Relaxed surfaces of BCu3O3 (R-3c)

Miller indices refer to the conventional cell with roughly a = 9.8 Å, c = 6.2 Å. A slab's termination, or an adsorbate's site, needn't be the most stable one. Unless it was free, the lattice is the bulk crystal's, which may come from another functional.

A (01-12) slab (16 B, 48 Cu and 48 O atoms), relaxed in r2SCAN+U with the first 52 atoms held:
112
Lattice="9.825 0 0 0 12.0095 0 0 0 25.305" pbc="T T F"
O 5.597 0.429 10.868
O 9.141 3.431 10.868
O 5.597 6.433 10.868
O 9.141 9.436 10.868
Cu 2.456 0.047 11.257
Cu 7.369 0.047 11.257
O 3.544 1.548 11.257
B 4.912 1.548 11.257
Cu 2.456 3.05 11.257
Cu 7.369 3.05 11.257
B 0 4.551 11.257
O 1.369 4.551 11.257
Cu 2.456 6.052 11.257
Cu 7.369 6.052 11.257
O 3.544 7.553 11.257
B 4.912 7.553 11.257
Cu 2.456 9.054 11.257
Cu 7.369 9.054 11.257
B 0 10.556 11.257
O 1.369 10.556 11.257
O 5.597 2.668 11.646
O 9.141 5.671 11.646
O 5.597 8.673 11.646
O 9.141 11.675 11.646
Cu 0 1.064 12.653
Cu 4.912 4.066 12.653
Cu 0 7.069 12.653
Cu 4.912 10.071 12.653
O 0.684 2.462 13.659
O 4.228 5.464 13.659
O 0.684 8.466 13.659
O 4.228 11.469 13.659
B 4.912 0.579 14.048
O 6.281 0.579 14.048
Cu 2.456 2.08 14.048
Cu 7.369 2.08 14.048
B 0 3.581 14.048
O 8.456 3.581 14.048
Cu 2.456 5.083 14.048
Cu 7.369 5.083 14.048
B 4.912 6.584 14.048
O 6.281 6.584 14.048
Cu 2.456 8.085 14.048
Cu 7.369 8.085 14.048
B 0 9.586 14.048
O 8.456 9.586 14.048
Cu 2.456 11.087 14.048
Cu 7.369 11.087 14.048
O 4.228 1.699 14.437
O 0.684 4.701 14.437
O 4.228 7.704 14.437
O 0.684 10.706 14.437
O 4.26 1.537 7.897
O 0.679 4.548 7.86
Cu 0.345 2.726 8.034
Cu 4.576 11.708 8.042
Cu 2.475 1.223 8.33
B 4.932 2.675 8.283
Cu 2.473 4.226 8.259
B 0.011 5.66 8.316
O 4.304 7.46 8.291
O 0.668 10.502 8.266
O 6.294 2.652 8.443
B 4.965 8.604 8.411
B 9.821 11.635 8.389
O 8.445 11.69 8.431
Cu 7.389 1.178 8.537
O 4.262 3.85 8.506
O 8.474 5.636 8.483
Cu 2.52 7.127 8.497
O 6.339 8.669 8.482
Cu 2.444 10.163 8.492
O 0.64 0.894 8.563
Cu 7.371 4.154 8.599
O 0.699 6.811 8.6
O 4.302 9.866 8.559
Cu 7.35 10.207 8.578
Cu 7.43 7.168 8.657
Cu 4.91 5.26 9.563
Cu 0.024 8.182 9.668
Cu 4.842 10.793 10.247
Cu 0.117 1.81 10.254
Cu 5.029 3.32 15.051
Cu 9.755 6.347 15.058
Cu 4.937 8.957 15.637
Cu 9.823 11.879 15.743
Cu 2.518 9.972 16.648
Cu 2.458 0.976 16.706
O 5.553 4.236 16.742
Cu 2.438 6.932 16.727
O 9.214 7.273 16.746
O 5.612 10.328 16.705
O 9.175 1.28 16.799
Cu 2.476 3.952 16.768
Cu 7.357 6.976 16.813
O 1.427 8.471 16.823
Cu 7.432 10.013 16.808
O 3.562 11.504 16.822
O 1.381 2.478 16.862
O 3.532 5.45 16.874
B 4.908 5.504 16.916
B 0.052 8.536 16.894
Cu 7.385 0.904 17.046
B 0.02 2.455 17.022
Cu 7.388 3.907 16.975
O 5.581 6.637 17.039
O 9.217 9.679 17.014
B 4.923 11.479 16.989
Cu 5.257 2.404 17.271
Cu 9.489 5.431 17.263
O 5.591 0.582 17.445
O 9.173 3.593 17.408

A (01-12) slab (8 B, 24 Cu and 24 O atoms), relaxed in r2SCAN+U with the first 24 atoms held:
56
Lattice="6.0048 0 0 0 9.825 0 0 0 24.2983" pbc="T T F"
B 0.485 0 10.25
Cu 1.986 2.456 10.25
Cu 4.988 2.456 10.25
B 3.487 4.912 10.25
O 3.487 6.281 10.25
Cu 1.986 7.369 10.25
Cu 4.988 7.369 10.25
O 0.485 8.456 10.25
O 5.37 0.684 10.639
O 2.367 4.228 10.639
Cu 3.972 0 11.646
Cu 0.969 4.912 11.646
O 5.576 5.597 12.653
O 2.574 9.141 12.653
B 1.454 0 13.041
O 1.454 1.369 13.041
Cu 2.955 2.456 13.041
Cu 5.958 2.456 13.041
O 4.456 3.544 13.041
B 4.456 4.912 13.041
Cu 2.955 7.369 13.041
Cu 5.958 7.369 13.041
O 3.337 5.597 13.43
O 0.334 9.141 13.43
O 3.644 5.517 7.427
O 0.641 9.22 7.427
B 2.434 4.916 7.509
Cu 3.945 7.323 7.536
Cu 0.943 7.414 7.536
B 5.437 9.821 7.509
O 5.37 1.385 7.588
O 2.368 3.527 7.588
O 1.225 5.592 7.561
O 4.228 9.145 7.561
Cu 3.836 2.406 7.68
Cu 0.833 2.506 7.68
Cu 5.685 4.942 8.453
Cu 2.683 9.795 8.453
O 1.644 0.658 9.948
O 4.647 4.254 9.948
Cu 4.699 0.344 13.895
Cu 1.696 4.568 13.895
Cu 4.122 7.337 15.677
Cu 1.119 7.401 15.677
O 3.925 0.583 15.837
Cu 4.266 2.441 15.82
Cu 1.264 2.472 15.82
O 0.922 4.33 15.837
O 5.646 6.313 15.883
O 2.643 8.424 15.883
B 5.699 4.965 16.012
B 2.696 9.773 16.012
Cu 5.784 0.272 16.115
Cu 2.781 4.64 16.115
O 1.59 0.686 16.29
O 4.593 4.227 16.29

A (0001) slab (12 B, 36 Cu and 36 O atoms), relaxed in r2SCAN+U with the first 31 atoms held:
84
Lattice="9.825 0 0 4.9125 8.5087 0 0 0 25.9591" pbc="T T F"
Cu 9.825 2.836 11.01
Cu 7.369 7.091 11.01
Cu 12.281 7.091 11.01
B 0 0 11.502
O 8.456 0 11.502
O 0.684 1.185 11.502
O 5.597 7.323 11.502
Cu 2.456 1.418 11.995
Cu 7.369 1.418 11.995
Cu 4.912 5.672 11.995
O 4.228 1.651 12.487
B 4.912 2.836 12.487
O 6.281 2.836 12.487
O 4.228 4.022 12.487
Cu 4.912 0 12.98
Cu 2.456 4.254 12.98
Cu 7.369 4.254 12.98
O 10.509 4.487 13.472
O 8.456 5.672 13.472
B 9.825 5.672 13.472
O 10.509 6.858 13.472
Cu 9.825 2.836 13.964
Cu 7.369 7.091 13.964
Cu 12.281 7.091 13.964
B 0 0 14.457
O 1.369 0 14.457
O 9.141 1.185 14.457
O 4.228 7.323 14.457
Cu 2.456 1.418 14.949
Cu 7.369 1.418 14.949
Cu 4.912 5.672 14.949
O 8.484 5.893 7.471
B 9.846 5.91 7.806
O 10.53 4.738 7.981
O 10.44 7.13 7.964
Cu 7.174 4.746 8.098
Cu 7.428 7.293 8.099
Cu 9.839 3.069 8.288
Cu 12.224 7.292 8.335
O 1.383 0.187 8.517
B 9.838 0.174 8.496
O 9.146 1.359 8.499
O 14.067 7.492 8.502
Cu 7.375 1.537 9.005
Cu 2.446 1.629 8.994
Cu 4.927 5.829 8.964
O 3.584 3.064 9.242
O 5.71 4.118 9.23
O 5.569 1.738 9.331
B 4.926 2.932 9.254
Cu 12.093 4.495 9.304
Cu 9.888 8.423 9.623
Cu 7.274 4.285 10.419
B 9.837 5.702 10.718
O 9.184 6.913 10.67
O 9.098 4.535 10.814
O 11.202 5.61 10.77
O 5.564 1.637 15.332
B 4.922 2.847 15.373
O 3.542 2.861 15.371
O 5.626 4.025 15.411
Cu 12.24 4.416 15.433
Cu 9.479 8.451 15.356
Cu 7.28 4.232 16.393
O 9.142 4.626 16.742
O 11.311 5.635 16.782
B 9.918 5.72 16.799
O 9.379 6.994 16.841
Cu 9.856 2.924 16.964
Cu 12.458 7.14 17.005
Cu 7.52 7.267 16.97
B 0.135 0.122 17.473
O 8.589 0.095 17.469
O 0.807 1.32 17.466
O 5.75 7.455 17.463
Cu 7.468 1.559 17.687
Cu 4.768 0.132 17.784
Cu 2.781 4.652 17.818
Cu 2.607 1.603 17.861
Cu 5.1 5.764 17.851
O 6.428 3.003 18.096
B 5.104 2.975 18.353
O 4.364 1.803 18.473
O 4.415 4.171 18.532
